Relaxed surfaces of C2HfTa3 (P3m1)

Miller indices refer to the conventional cell with roughly a = 3.1 Å, c = 10.0 Å. A slab's termination, or an adsorbate's site, needn't be the most stable one. Unless it was free, the lattice is the bulk crystal's, which may come from another functional.

A (01-12) slab (10 C, 5 Hf and 15 Ta atoms, net moment 0.9 μB), relaxed in r2SCAN with the first 6 atoms held:
30
Lattice="3.1413 0 0 0 11.4367 0 0 0 24.9814" pbc="T T F"
Ta 1.571 1.032 12.329
Ta 0 6.831 12.286
C 0 2.532 12.549
C 1.571 8.367 12.486
Hf 1.571 4.167 12.696
Ta 0 9.889 12.694
C 1.571 5.8 7.626
Ta 0 4.345 7.681
Ta 1.571 9.846 7.693
C 0 11.29 7.687
Hf 1.571 1.469 7.855
Ta 0 7.266 7.996
Ta 1.571 5.527 9.938
Ta 0 11.168 9.96
C 1.571 1.226 10.115
C 0 7.079 10.125
Hf 0 2.834 10.273
Ta 1.571 8.61 10.321
Ta 0 2.327 14.713
Ta 1.571 8.107 14.699
C 1.571 3.84 14.938
C 0 9.649 14.857
Ta 1.571 11.181 15.023
Hf 0 5.505 15.091
Ta 1.571 3.666 17.049
Ta 0 9.488 16.991
Ta 0 1.005 17.299
C 1.571 10.96 17.329
C 0 5.119 17.428
Hf 1.571 6.716 17.515

A (0001) slab (4 C, 2 Hf and 6 Ta atoms, net moment 1.6 μB), relaxed in r2SCAN with the first 6 atoms held:
12
Lattice="3.1413 0 0 -1.5707 2.7204 0 0 0 32.5808" pbc="T T F"
Ta 1.571 0.907 12.438
C 0 0 13.653
Hf 0 1.814 15.021
Ta 1.571 0.907 17.56
C 0 0 18.815
Ta 0 1.814 20.055
Ta 1.571 0.907 7.538
C 0 0 8.744
Ta 0 1.814 9.984
Ta 1.571 0.907 22.516
C 0 0 23.733
Hf 0 1.814 25.052

A (01-16) slab (16 C, 8 Hf and 24 Ta atoms, net moment 3.8 μB), relaxed in r2SCAN with the first 24 atoms held:
48
Lattice="3.1413 0 0 0 19.1736 0 0 0 29.0152" pbc="T T F"
Hf 0 8.404 11.782
Ta 1.571 17.993 11.778
C 0 16.57 12.358
C 1.571 6.914 12.471
Ta 0 5.505 13.029
Ta 1.571 15.14 12.951
Ta 0 1.135 13.206
Hf 1.571 10.72 13.209
C 1.571 18.886 13.785
C 0 9.23 13.899
Ta 0 17.456 14.379
Ta 1.571 7.821 14.457
Ta 1.571 3.451 14.633
Hf 0 13.036 14.637
C 0 2.029 15.213
C 1.571 11.546 15.326
Ta 1.571 0.598 15.806
Ta 0 10.137 15.884
Ta 0 5.767 16.06
Hf 1.571 15.352 16.064
C 1.571 4.345 16.64
C 0 13.862 16.753
Ta 0 2.914 17.233
Ta 1.571 12.453 17.311
Hf 1.571 1.283 7.569
C 0 19.001 8.156
Hf 0 3.682 8.927
Ta 1.571 17.768 8.911
C 1.571 2.253 9.581
Ta 0 0.877 10.199
Hf 1.571 6.053 10.389
Ta 0 15.662 10.42
C 1.571 14.199 10.824
C 0 4.597 11.011
Ta 1.571 3.19 11.57
Ta 0 12.967 11.588
Ta 1.571 8.038 17.474
Hf 0 17.665 17.541
C 0 6.62 18.06
C 1.571 16.227 18.268
Ta 1.571 5.221 18.614
Ta 0 14.783 18.668
Ta 0 10.326 18.846
C 1.571 8.917 19.447
Ta 0 7.532 20.007
Ta 1.571 12.581 20.186
C 0 11.292 20.917
Ta 1.571 9.869 21.347

A (01-13) slab (10 C, 5 Hf and 15 Ta atoms, net moment 0.6 μB), relaxed in r2SCAN with the first 12 atoms held:
30
Lattice="3.1413 0 0 -1.5707 12.9539 0 0 0 24.6681" pbc="T T F"
C 1.571 9.101 10.743
Ta 0 10.635 10.666
Ta 0 7.554 10.83
Hf 1.571 5.012 11.725
Ta 1.571 1.863 11.944
C 0 3.378 11.883
Ta 1.571 12.349 12.779
Ta 1.571 9.268 12.943
C 0 10.815 12.856
Hf 0 6.726 13.838
C 1.571 5.092 13.996
Ta 0 3.577 14.057
Hf 1.571 1.447 7.534
C 1.571 12.829 7.581
Ta 0 11.404 7.88
C 0 7.377 8.51
Ta 1.571 8.893 8.615
Ta 1.571 5.96 8.833
Hf 0 3.274 9.618
C 1.571 1.667 9.74
Ta 0 0.154 9.863
Ta 1.571 1.089 14.818
C 1.571 12.516 14.917
Ta 0 10.976 15.018
Hf 1.571 8.408 15.992
Ta 1.571 5.317 16.108
C 0 6.815 16.209
Ta 0 2.738 16.841
Ta 1.571 12.731 17.01
C 1.571 1.265 17.1

A (01-14) slab (12 C, 6 Hf and 18 Ta atoms, net moment 2.8 μB), relaxed in r2SCAN with the first 17 atoms held:
36
Lattice="3.1413 0 0 0 14.8192 0 0 0 26.6785" pbc="T T F"
Hf 1.571 5.546 11.193
Ta 1.571 12.959 11.19
C 0 11.451 11.485
C 0 3.951 11.583
Ta 1.571 9.933 11.792
Ta 1.571 2.461 11.859
Ta 0 0.137 13.037
Hf 0 7.544 13.04
C 1.571 13.449 13.332
C 1.571 5.949 13.43
Ta 0 11.93 13.638
Ta 0 4.459 13.706
Ta 1.571 2.135 14.884
Hf 1.571 9.542 14.887
C 0 0.627 15.179
C 0 7.947 15.276
Ta 1.571 13.928 15.485
Hf 1.571 1.398 7.552
C 0 14.671 7.851
Ta 1.571 13.309 8.338
Hf 0 3.501 9.354
Ta 0 10.939 9.408
C 1.571 9.428 9.524
C 1.571 1.953 9.716
Ta 0 8.064 10.043
Ta 0 0.478 10.05
Ta 1.571 6.444 15.551
Ta 0 4.079 16.671
Hf 0 11.523 16.775
C 1.571 2.569 16.987
C 1.571 9.969 17.216
Ta 0 1.091 17.265
Ta 0 8.475 17.331
Ta 1.571 6.026 18.411
C 0 4.623 18.889
Ta 1.571 3.142 19.03

A (01-13) slab (20 C, 10 Hf and 30 Ta atoms, net moment 3.1 μB), relaxed in r2SCAN with the first 22 atoms held:
60
Lattice="3.1413 0 0 0 25.9077 0 0 0 25.7269" pbc="T T F"
C 1.571 12.904 10.83
C 0 25.857 10.83
Ta 0 11.389 10.89
Ta 1.571 24.343 10.89
Ta 1.571 8.921 11.725
Ta 0 21.875 11.725
C 0 7.387 11.802
C 1.571 20.341 11.802
Ta 1.571 5.84 11.889
Ta 0 18.794 11.889
Hf 0 3.298 12.784
Hf 1.571 16.252 12.784
C 1.571 1.664 12.942
C 0 14.618 12.942
Ta 0 0.149 13.003
Ta 1.571 13.103 13.003
Ta 0 10.635 13.838
Ta 1.571 23.589 13.838
C 1.571 9.101 13.915
C 0 22.055 13.915
Ta 0 7.554 14.002
Ta 1.571 20.508 14.002
C 0 4.069 7.526
Ta 1.571 5.548 7.699
Ta 1.571 2.617 7.808
Hf 0 25.695 8.546
C 0 11.091 8.621
Hf 1.571 12.677 8.598
C 1.571 24.07 8.628
Ta 1.571 9.653 8.902
Ta 0 22.654 8.913
Ta 0 7.236 9.635
C 0 18.634 9.571
Ta 1.571 20.146 9.671
Ta 0 4.122 9.834
C 1.571 5.678 9.762
Ta 1.571 17.208 9.879
Hf 1.571 1.55 10.659
Hf 0 14.516 10.671
Hf 1.571 5.059 14.899
Hf 0 18.023 14.857
C 1.571 16.38 15.017
Ta 1.571 1.867 15.108
C 0 3.392 15.05
Ta 0 14.816 15.1
Ta 1.571 12.328 15.83
Ta 0 25.292 15.871
Ta 1.571 9.347 16.049
C 1.571 23.761 15.975
C 0 10.861 16.131
Ta 0 22.216 16.082
Hf 1.571 19.659 17.034
Hf 0 6.694 17.052
Ta 1.571 16.566 17.076
Ta 0 3.609 17.159
C 0 18.044 17.199
C 1.571 5.109 17.266
Ta 1.571 1.032 17.897
Ta 1.571 23.976 18.062
C 0 25.465 18.152

A (01-15) slab (14 C, 7 Hf and 21 Ta atoms, net moment 3.2 μB), relaxed in r2SCAN with the first 18 atoms held:
42
Lattice="3.1413 0 0 -1.5707 16.9179 0 0 0 28.0568" pbc="T T F"
Ta 1.571 2.885 11.734
C 1.571 13.968 11.998
Hf 0 8.066 12.353
Ta 0 12.492 12.469
C 1.571 6.523 12.914
Ta 0 0.703 13.158
Ta 0 5.072 13.351
C 0 16.155 13.616
Hf 1.571 10.254 13.97
Ta 1.571 14.679 14.086
C 0 8.711 14.532
Ta 1.571 2.891 14.776
Ta 1.571 7.259 14.969
C 0 1.424 15.233
Hf 0 12.441 15.588
Ta 0 16.866 15.704
C 1.571 10.898 16.149
Ta 0 5.078 16.394
Hf 1.571 1.333 7.571
C 1.571 16.751 8.026
Ta 0 15.457 8.674
Hf 0 3.603 9.132
C 1.571 2.126 9.663
Ta 1.571 13.231 9.993
Ta 0 0.7 10.152
C 0 11.737 10.27
Hf 1.571 5.86 10.767
Ta 1.571 10.444 10.927
C 0 4.342 11.27
Ta 0 15.436 11.56
Ta 0 9.435 16.586
C 1.571 3.584 16.835
Ta 0 2.13 17.274
Hf 1.571 14.621 17.253
C 0 13.126 17.857
Ta 1.571 7.21 17.953
Ta 1.571 11.651 18.134
C 0 5.751 18.435
Ta 1.571 4.315 18.861
Ta 0 9.342 19.472
C 1.571 7.996 20.098
Ta 0 6.539 20.402

A (01-14) slab (12 C, 6 Hf and 18 Ta atoms, net moment 2.3 μB), relaxed in r2SCAN with the first 12 atoms held:
36
Lattice="3.1413 0 0 0 14.8192 0 0 0 24.902" pbc="T T F"
Hf 1.571 1.551 11.196
Ta 1.571 8.963 11.193
C 0 7.456 11.488
C 0 14.775 11.586
Ta 1.571 5.938 11.795
Ta 1.571 13.285 11.862
Hf 0 3.549 13.043
Ta 0 10.961 13.04
C 1.571 9.454 13.335
C 1.571 1.954 13.432
Ta 0 7.935 13.641
Ta 0 0.463 13.709
Hf 1.571 12.215 7.55
C 0 3.552 7.725
Ta 1.571 5.044 7.681
C 0 10.66 7.834
Ta 1.571 2.148 8.207
Ta 1.571 9.282 8.317
Hf 0 14.356 9.338
Ta 0 6.988 9.361
C 1.571 5.472 9.71
C 1.571 12.772 9.696
Ta 0 3.953 10.002
Ta 0 11.303 10.047
Ta 1.571 12.936 14.812
Hf 1.571 5.596 14.856
C 0 11.445 15.131
C 0 3.986 15.242
Ta 1.571 2.463 15.547
Ta 1.571 9.941 15.461
Ta 0 0.081 16.583
Hf 0 7.534 16.768
C 1.571 13.468 17.056
C 1.571 5.967 17.166
Ta 0 11.983 17.168
Ta 0 4.485 17.261

A (11-26) slab (18 C, 9 Hf and 27 Ta atoms, net moment 3.1 μB), relaxed in r2SCAN with the first 18 atoms held:
54
Lattice="5.4409 0 0 0 13.7842 0 0 0 24.7591" pbc="T T F"
Ta 1.814 4.625 10.941
Hf 4.534 11.514 10.939
C 0 9.442 11.149
C 2.72 2.647 11.24
Ta 3.627 0.656 11.528
Ta 0.907 7.482 11.465
Ta 4.534 3.551 12.088
Hf 1.814 10.441 12.085
C 2.72 8.368 12.296
C 0 1.573 12.386
Ta 3.627 6.408 12.612
Ta 0.907 13.367 12.674
Ta 1.814 2.478 13.234
Hf 4.534 9.367 13.231
C 0 7.294 13.442
C 2.72 0.499 13.533
Ta 0.907 5.334 13.758
Ta 3.627 12.293 13.82
Hf 1.954 0.964 7.57
Ta 4.628 7.756 7.814
C 2.912 12.767 7.753
C 0.204 5.949 7.868
Ta 3.676 10.831 8.106
Ta 0.946 3.972 8.207
Hf 4.605 13.728 8.695
Ta 1.903 6.767 8.781
C 5.41 11.568 8.843
C 2.714 4.761 8.916
Ta 0.855 9.607 9.213
Ta 3.606 2.804 9.266
Ta 4.518 5.634 9.74
Hf 1.804 12.577 9.705
C 2.714 10.532 9.97
C 0.009 3.696 10.112
Ta 3.61 8.555 10.317
Ta 0.912 1.733 10.366
Ta 4.541 1.412 14.376
Hf 1.817 8.256 14.385
C 2.717 6.214 14.652
C 5.427 13.234 14.664
Ta 3.652 4.288 14.956
Ta 0.918 11.296 15.039
Ta 1.851 0.36 15.469
Hf 4.548 7.209 15.535
C 0.022 5.138 15.764
Ta 0.845 3.162 15.928
C 2.714 12.194 15.855
Ta 3.513 10.183 16.005
Hf 1.779 5.979 16.646
Ta 4.473 12.978 16.551
C 2.555 3.919 16.837
Ta 3.574 2.149 16.916
C 5.229 11.022 16.915
Ta 0.836 9.264 16.955

A (11-25) slab (18 C, 9 Hf and 27 Ta atoms, net moment 3.4 μB), relaxed in r2SCAN with the first 20 atoms held:
54
Lattice="5.4409 0 0 2.7204 12.762 0 0 0 25.9324" pbc="T T F"
Ta 6.348 5.955 11.004
C 2.72 1.119 11.214
Hf 7.255 8.957 11.355
Ta 6.348 11.925 11.679
C 2.72 6.912 11.751
Ta 4.534 2.096 11.977
Ta 3.627 4.988 12.242
C 5.441 0.152 12.452
Hf 4.534 7.991 12.594
Ta 3.627 10.958 12.917
C 5.441 5.945 12.989
Ta 1.814 1.13 13.215
Ta 0.907 4.022 13.48
C 5.441 11.948 13.69
Hf 1.814 7.024 13.832
C 2.72 4.979 14.227
Ta 6.348 9.991 14.156
Ta 4.534 0.163 14.453
Ta 3.627 3.055 14.718
C 2.72 10.981 14.928
C 5.694 3.937 7.659
Hf 4.675 11.892 7.714
Ta 0.981 2.105 8.1
C 5.641 9.948 8.068
Ta 1.804 4.95 8.433
Ta 6.42 8.052 8.596
C 2.716 3.041 8.753
Hf 7.337 10.97 8.921
Ta 3.617 1.113 9.264
C 2.704 8.852 9.263
Ta 4.535 4.029 9.403
Ta 3.585 6.935 9.827
C 5.442 2.103 9.989
Hf 4.536 9.92 10.033
Ta 0.917 0.115 10.441
C 5.436 7.891 10.466
Ta 1.793 3.06 10.833
Hf 4.545 6.031 15.086
Ta 3.657 9.018 15.32
C 5.444 4.005 15.539
Ta 4.535 11.959 15.664
Ta 0.936 2.104 16.005
C 5.43 10.028 16.107
Hf 1.841 5.066 16.334
Ta 6.324 8.117 16.628
C 2.748 3.023 16.736
Ta 7.266 10.974 16.864
Ta 3.566 1.06 17.078
C 2.684 9.067 17.414
Hf 4.507 3.925 17.55
Ta 3.732 7.24 17.603
C 5.279 1.896 17.91
Ta 4.406 10.107 17.978
Ta 0.836 0.119 18.146

A (01-11) slab (8 C, 4 Hf and 12 Ta atoms, net moment 1.6 μB), relaxed in r2SCAN with the first 10 atoms held:
24
Lattice="3.1413 0 0 -1.5707 10.4209 0 0 0 25.2917" pbc="T T F"
C 0 6.342 10.674
Ta 1.571 7.775 11.225
Ta 0 10.37 11.463
C 0 1.358 12.021
Hf 1.571 2.916 12.539
Ta 0 5.603 12.752
C 1.571 7.052 13.3
Ta 0 8.485 13.852
Ta 0 0.659 14.089
C 1.571 2.068 14.648
Ta 0 4.356 7.72
C 1.571 5.741 7.948
Ta 0 7.049 8.655
Ta 1.571 9.593 8.974
C 1.571 0.559 9.317
Hf 0 2.117 9.823
Ta 1.571 4.864 10.129
Hf 0 3.649 15.201
Ta 1.571 6.352 15.394
C 0 7.77 15.999
Ta 1.571 9.197 16.332
Ta 1.571 1.371 16.663
C 0 2.671 17.416
Hf 1.571 4.14 17.801

A (10-10) slab (8 C, 4 Hf and 12 Ta atoms, net moment 4.6 μB), relaxed in r2SCAN with the first 8 atoms held:
24
Lattice="3.1413 0 0 0 10.0596 0 0 0 24.975" pbc="T T F"
C 0 5.098 11.127
C 0 9.995 11.127
Hf 1.571 1.304 12.034
Ta 1.571 6.338 12.034
Ta 0 3.842 12.941
Ta 0 8.78 12.941
C 1.571 5.098 13.848
C 1.571 9.995 13.848
Ta 0 3.869 7.736
Ta 0 8.655 7.732
C 1.571 9.898 8.307
C 1.571 5.095 8.368
Hf 0 1.22 9.197
Ta 0 6.289 9.304
Ta 1.571 3.799 10.254
Ta 1.571 8.755 10.282
Ta 0 6.375 14.69
Hf 0 1.337 14.761
Ta 1.571 3.907 15.681
Ta 1.571 8.84 15.702
C 0 5.095 16.615
C 0 10.016 16.668
Ta 1.571 6.373 17.192
Hf 1.571 1.244 17.436

A (03-32) slab (24 C, 12 Hf and 36 Ta atoms, net moment 7.4 μB), relaxed in r2SCAN with the first 30 atoms held:
72
Lattice="3.1413 0 0 0 30.6653 0 0 0 27.0519" pbc="T T F"
Ta 1.571 7.363 11.519
Hf 0 22.692 11.52
C 1.571 16.365 11.739
C 0 0.902 11.763
Ta 0 9.928 11.978
Ta 1.571 25.351 11.962
Hf 1.571 2.41 12.413
Ta 0 17.746 12.412
C 0 26.748 12.632
C 1.571 11.284 12.655
Ta 0 5.068 12.855
Ta 1.571 20.311 12.871
Hf 0 12.792 13.305
Ta 1.571 28.129 13.304
C 1.571 6.465 13.524
C 0 21.667 13.548
Ta 1.571 15.451 13.747
Ta 0 0.028 13.763
Ta 0 7.846 14.197
Hf 1.571 23.175 14.197
C 1.571 1.384 14.44
C 0 16.848 14.417
Ta 0 25.834 14.639
Ta 1.571 10.411 14.656
Hf 0 2.892 15.09
Ta 1.571 18.229 15.089
C 0 11.767 15.333
C 1.571 27.231 15.309
Ta 1.571 5.551 15.532
Ta 0 20.794 15.548
Ta 0 4.242 7.752
C 1.571 5.606 8.096
Ta 1.571 14.67 8.629
Ta 0 29.66 8.649
Ta 0 6.845 8.916
C 1.571 0.322 8.997
C 0 16.033 8.977
Ta 1.571 9.365 9.433
Ta 0 24.986 9.495
Hf 0 1.828 9.637
Ta 1.571 17.275 9.797
C 0 10.719 9.89
C 1.571 26.305 9.881
Ta 1.571 4.551 10.193
Ta 0 19.81 10.339
Hf 1.571 12.23 10.528
Ta 0 27.629 10.626
C 1.571 21.148 10.82
C 0 5.97 10.885
Ta 0 14.948 11.065
Ta 1.571 30.205 11.147
Ta 0 28.628 15.916
Hf 1.571 13.292 16.021
C 1.571 22.166 16.22
C 0 6.932 16.262
Ta 0 15.974 16.445
Ta 1.571 0.552 16.468
Ta 1.571 8.322 16.723
Hf 0 23.678 16.905
C 0 1.877 17.216
C 1.571 17.335 17.167
Ta 0 10.889 17.279
Ta 1.571 26.364 17.319
Ta 0 18.729 17.621
Hf 1.571 3.279 17.736
C 0 27.688 18.036
C 1.571 12.119 18.141
Ta 1.571 21.291 18.173
Ta 1.571 29.052 18.376
Hf 0 13.55 18.653
C 0 22.519 19.035
Hf 1.571 23.946 19.551

A (11-24) slab (16 C, 8 Hf and 24 Ta atoms, net moment 2.5 μB), relaxed in r2SCAN with the first 18 atoms held:
48
Lattice="5.4409 0 0 0 11.8603 0 0 0 25.0627" pbc="T T F"
Ta 0.907 2.427 10.902
Ta 1.814 5.376 10.891
Ta 0.907 8.279 10.853
Hf 1.814 11.302 10.889
C 2.72 9.309 11.497
C 2.72 3.492 11.567
Ta 3.627 1.595 12.234
Ta 4.534 4.544 12.224
Ta 3.627 7.447 12.185
Hf 4.534 10.47 12.222
C 0 8.477 12.829
C 0 2.66 12.899
Ta 0.907 6.615 13.518
Ta 0.907 0.763 13.566
Ta 1.814 3.712 13.556
Hf 1.814 9.638 13.554
C 2.72 1.828 14.231
C 2.72 7.645 14.161
C 0.258 11.692 7.569
C 0.267 5.926 7.708
Hf 1.805 1.08 8.118
Ta 0.995 4.154 8.331
Ta 1.005 9.984 8.26
Ta 1.827 7.004 8.374
C 2.715 10.958 8.806
C 2.747 5.132 8.864
Hf 4.558 0.261 9.372
Ta 4.555 6.199 9.435
Ta 3.621 3.292 9.642
Ta 3.603 9.126 9.596
C 5.433 10.162 10.124
C 0 4.337 10.219
Ta 3.647 5.773 14.821
Ta 3.667 11.777 14.829
Ta 4.542 2.885 14.859
Hf 4.544 8.767 14.895
C 0 1.002 15.503
C 0.007 6.791 15.52
Ta 1.836 2.013 16.168
Ta 0.912 4.927 16.178
Hf 1.831 7.905 16.238
Ta 0.898 11.003 16.224
C 2.701 0.166 16.911
C 2.709 5.9 16.877
Ta 3.676 4.043 17.254
Ta 3.727 10.206 17.265
Ta 4.435 1.238 17.358
Hf 4.485 6.978 17.505

A (02-21) slab (16 C, 8 Hf and 24 Ta atoms, net moment 5.8 μB), relaxed in r2SCAN with the first 20 atoms held:
48
Lattice="3.1413 0 0 -1.5707 20.3022 0 0 0 26.5731" pbc="T T F"
Hf 1.571 12.112 10.985
Ta 0 14.749 11.544
C 0 0.665 11.618
Ta 1.571 7.131 11.659
Ta 0 9.673 12.23
Hf 1.571 2.143 12.333
C 1.571 16.115 12.274
Ta 0 4.78 12.892
C 1.571 10.998 12.966
Ta 0 17.465 13.007
C 1.571 6.146 13.622
Ta 1.571 20.007 13.578
Hf 0 12.476 13.681
Ta 1.571 15.113 14.24
C 1.571 1.029 14.314
Ta 0 7.496 14.355
Ta 1.571 10.038 14.926
Hf 0 2.507 15.029
C 0 16.479 14.97
Ta 1.571 5.144 15.588
Ta 0 4.214 7.763
C 1.571 5.564 8.167
Ta 1.571 19.207 8.424
C 1.571 0.216 8.83
Ta 0 6.765 9.044
Ta 1.571 14.495 9.064
Hf 0 1.694 9.536
C 0 15.795 9.507
Ta 1.571 9.282 9.68
Ta 1.571 4.394 10.205
C 0 10.598 10.216
Ta 1.571 17.085 10.309
Ta 0 19.636 10.942
C 0 5.776 10.965
Ta 1.571 17.848 15.639
C 0 11.375 15.658
Ta 1.571 0.109 16.304
C 0 6.493 16.377
Hf 1.571 12.854 16.411
Ta 1.571 7.861 16.899
Ta 0 15.521 16.94
C 0 1.4 17.109
Ta 0 10.403 17.567
Hf 1.571 2.778 17.69
C 1.571 16.812 17.714
Ta 0 18.161 18.113
C 1.571 11.592 18.484
Hf 0 12.995 19.064

A (03-31) slab (24 C, 12 Hf and 36 Ta atoms, net moment 10.4 μB), relaxed in r2SCAN with the first 30 atoms held:
72
Lattice="3.1413 0 0 -1.5707 30.3011 0 0 0 26.9689" pbc="T T F"
Hf 1.571 11.888 11.341
C 0 0.424 11.463
Ta 0 19.415 11.572
Ta 1.571 6.882 11.792
C 1.571 25.848 11.903
Ta 0 14.497 12.016
Hf 1.571 1.869 12.244
C 1.571 20.706 12.367
Ta 0 9.396 12.476
Ta 0 27.164 12.695
C 1.571 15.829 12.806
Ta 0 4.478 12.919
Hf 0 22.151 13.147
C 1.571 10.687 13.27
Ta 1.571 29.678 13.379
Ta 0 17.145 13.598
C 1.571 5.81 13.709
Ta 1.571 24.76 13.822
Hf 0 12.132 14.05
C 1.571 0.668 14.173
Ta 1.571 19.66 14.282
Ta 0 7.126 14.501
C 0 26.092 14.612
Ta 1.571 14.741 14.725
Hf 0 2.113 14.953
C 0 20.95 15.076
Ta 1.571 9.641 15.185
Ta 1.571 27.408 15.404
C 0 16.073 15.516
Ta 1.571 4.722 15.628
Ta 0 4.137 7.773
C 1.571 5.469 8.233
Ta 1.571 29.094 8.202
Ta 1.571 24.33 8.629
C 1.571 0.089 8.66
Ta 1.571 19.096 9.066
Ta 0 6.63 9.163
C 0 25.606 9.153
Hf 0 1.534 9.428
Ta 1.571 14.354 9.528
C 0 20.386 9.529
Ta 1.571 9.118 9.911
C 0 15.634 10.028
Ta 1.571 26.877 9.981
Ta 1.571 4.21 10.218
Hf 1.571 21.833 10.32
C 0 10.409 10.505
Ta 0 29.418 10.731
Ta 1.571 16.888 10.882
C 0 5.558 11.038
Ta 0 24.48 11.148
Hf 1.571 22.42 15.863
C 0 10.945 15.976
Ta 0 29.956 16.121
Ta 1.571 17.415 16.244
C 0 6.035 16.477
Ta 0 25.045 16.551
Hf 1.571 12.39 16.794
C 0 0.909 16.982
Ta 0 19.956 17.027
Ta 1.571 7.378 17.06
Ta 0 15.033 17.441
C 1.571 26.295 17.406
Hf 1.571 2.26 17.622
Ta 0 9.889 17.839
C 1.571 21.211 17.885
Ta 0 27.624 17.865
C 1.571 16.29 18.272
Hf 0 22.56 18.538
Ta 0 17.621 18.728
C 1.571 11.035 18.808
Hf 0 12.411 19.449

A (30-31) slab (24 C, 12 Hf and 36 Ta atoms, net moment 11.6 μB), relaxed in r2SCAN with the first 29 atoms held:
72
Lattice="3.1413 0 0 1.5707 30.3011 0 0 0 26.9651" pbc="T T F"
Ta 3.141 26.024 11.337
Ta 1.571 18.357 11.556
C 3.141 9.466 11.665
Hf 1.571 0.729 11.788
Ta 1.571 23.458 12.016
C 3.141 14.608 12.129
Ta 1.571 5.742 12.24
Ta 1.571 28.376 12.459
C 3.141 19.485 12.568
Hf 1.571 10.748 12.691
Ta 3.141 3.175 12.919
C 3.141 24.627 13.032
Ta 1.571 15.761 13.143
Ta 3.141 8.094 13.362
C 3.141 29.504 13.471
Hf 1.571 20.767 13.594
Ta 3.141 13.194 13.822
C 1.571 4.345 13.935
Ta 1.571 25.78 14.046
Ta 3.141 18.113 14.265
C 1.571 9.222 14.374
Hf 3.141 0.485 14.497
Ta 3.141 23.213 14.725
C 1.571 14.364 14.838
Ta 3.141 5.498 14.949
Ta 3.141 28.132 15.169
C 1.571 19.241 15.278
Hf 3.141 10.503 15.4
Ta 1.571 2.931 15.628
Ta 3.141 3.608 7.728
Ta 3.141 8.417 8.173
C 1.571 4.786 8.476
Ta 3.141 13.692 8.646
C 1.571 9.612 8.848
Ta 3.141 18.488 9.043
Hf 3.141 0.914 9.055
C 1.571 14.861 9.38
Ta 3.141 5.901 9.508
Ta 3.141 23.769 9.544
C 1.571 19.684 9.722
Hf 3.141 10.909 9.857
Ta 3.141 28.652 9.856
Ta 1.571 3.338 10.231
C 1.571 24.946 10.263
Ta 3.141 15.967 10.417
Ta 1.571 8.296 10.712
Hf 3.141 20.966 10.757
C 1.571 29.754 10.757
Ta 1.571 13.393 11.141
C 3.141 4.565 11.235
C 1.571 24.371 15.715
Ta 3.141 15.555 15.792
Ta 1.571 7.879 16.117
C 1.571 29.263 16.233
Hf 3.141 20.541 16.313
Ta 1.571 13 16.548
C 3.141 4.009 16.708
Ta 3.141 25.559 16.711
Ta 1.571 17.916 17.022
Hf 1.571 0.143 17.236
C 3.141 8.961 17.184
Ta 1.571 5.233 17.39
Ta 1.571 23.004 17.424
C 3.141 14.095 17.587
Ta 1.571 27.945 17.999
Hf 1.571 10.177 18.059
C 3.141 18.999 18.093
Ta 1.571 15.318 18.277
C 3.141 24.067 18.49
C 3.141 29.017 18.735
Hf 1.571 20.21 18.973
Ta 1.571 25.266 19.192

A (10-11) slab (16 C, 8 Hf and 24 Ta atoms, net moment 3 μB), relaxed in r2SCAN with the first 18 atoms held:
48
Lattice="3.1413 0 0 0 20.8419 0 0 0 25.5045" pbc="T T F"
Ta 0 5.171 11.325
Ta 1.571 15.592 11.325
C 1.571 8.938 11.404
C 0 19.359 11.404
Ta 1.571 2.525 11.549
Ta 0 12.946 11.549
Hf 0 10.023 12.637
Hf 1.571 20.443 12.637
C 0 3.501 12.752
Ta 1.571 7.292 12.838
C 1.571 13.922 12.752
Ta 0 17.713 12.838
Ta 1.571 4.461 13.951
C 0 8.228 14.031
Ta 0 14.882 13.951
C 1.571 18.649 14.031
Ta 0 1.815 14.175
Ta 1.571 12.236 14.175
C 0 4.785 7.7
Ta 0 18.898 7.75
Ta 1.571 8.587 7.781
Ta 1.571 5.798 8.578
C 0 9.624 8.66
C 1.571 19.952 8.655
Ta 0 16.282 8.827
Ta 0 3.309 9.007
Ta 1.571 13.744 9.017
Hf 0 0.243 9.843
Hf 1.571 10.725 9.895
C 1.571 4.226 10.124
Ta 0 7.974 10.23
C 0 14.61 10.166
Ta 1.571 18.363 10.243
C 1.571 2.8 15.346
Hf 1.571 9.322 15.305
Hf 0 19.791 15.29
C 0 13.174 15.385
Ta 0 6.594 15.489
Ta 1.571 17.077 15.522
Ta 0 3.677 16.474
Ta 1.571 14.084 16.471
Ta 1.571 1.115 16.674
C 1.571 7.446 16.748
C 0 17.961 16.762
Ta 0 11.594 16.927
Hf 0 8.488 17.826
C 1.571 12.599 17.797
Hf 1.571 19.04 17.839

A (20-21) slab (16 C, 8 Hf and 24 Ta atoms, net moment 7 μB), relaxed in r2SCAN with the first 19 atoms held:
48
Lattice="3.1413 0 0 1.5707 20.3022 0 0 0 26.5674" pbc="T T F"
C 3.141 4.323 11.263
Ta 1.571 13.169 11.544
Hf 1.571 0.442 11.653
C 3.141 9.176 11.919
Ta 1.571 18.063 12.206
Ta 1.571 5.43 12.328
C 3.141 14.292 12.611
Ta 3.141 2.836 12.892
Hf 1.571 10.41 13.001
C 3.141 19.145 13.267
Ta 3.141 7.729 13.554
Ta 1.571 15.399 13.676
C 1.571 3.959 13.959
Ta 3.141 12.804 14.24
Hf 3.141 0.077 14.349
C 1.571 8.811 14.615
Ta 3.141 17.698 14.901
Ta 3.141 5.065 15.023
C 1.571 13.927 15.307
Ta 3.141 3.506 7.725
Ta 3.141 8.306 8.384
C 1.571 4.652 8.522
Hf 3.141 0.756 8.936
C 1.571 9.469 9.115
Ta 3.141 13.584 9.091
Ta 3.141 5.725 9.598
Ta 3.141 18.459 9.616
C 1.571 14.733 9.856
Ta 1.571 3.13 10.214
Hf 3.141 10.716 10.185
C 1.571 19.517 10.567
Ta 1.571 8.058 10.912
Ta 3.141 15.768 10.972
Ta 1.571 2.522 15.618
Hf 3.141 10.063 15.708
C 1.571 18.784 16.016
Ta 1.571 7.403 16.296
Ta 3.141 15.066 16.338
C 3.141 3.536 16.737
Ta 1.571 12.479 16.939
Hf 3.141 19.922 17.069
C 3.141 8.435 17.415
Ta 1.571 4.734 17.466
Ta 1.571 17.393 17.725
C 3.141 13.495 18.049
Hf 1.571 9.606 18.348
C 3.141 18.434 18.505
Ta 1.571 14.663 18.805
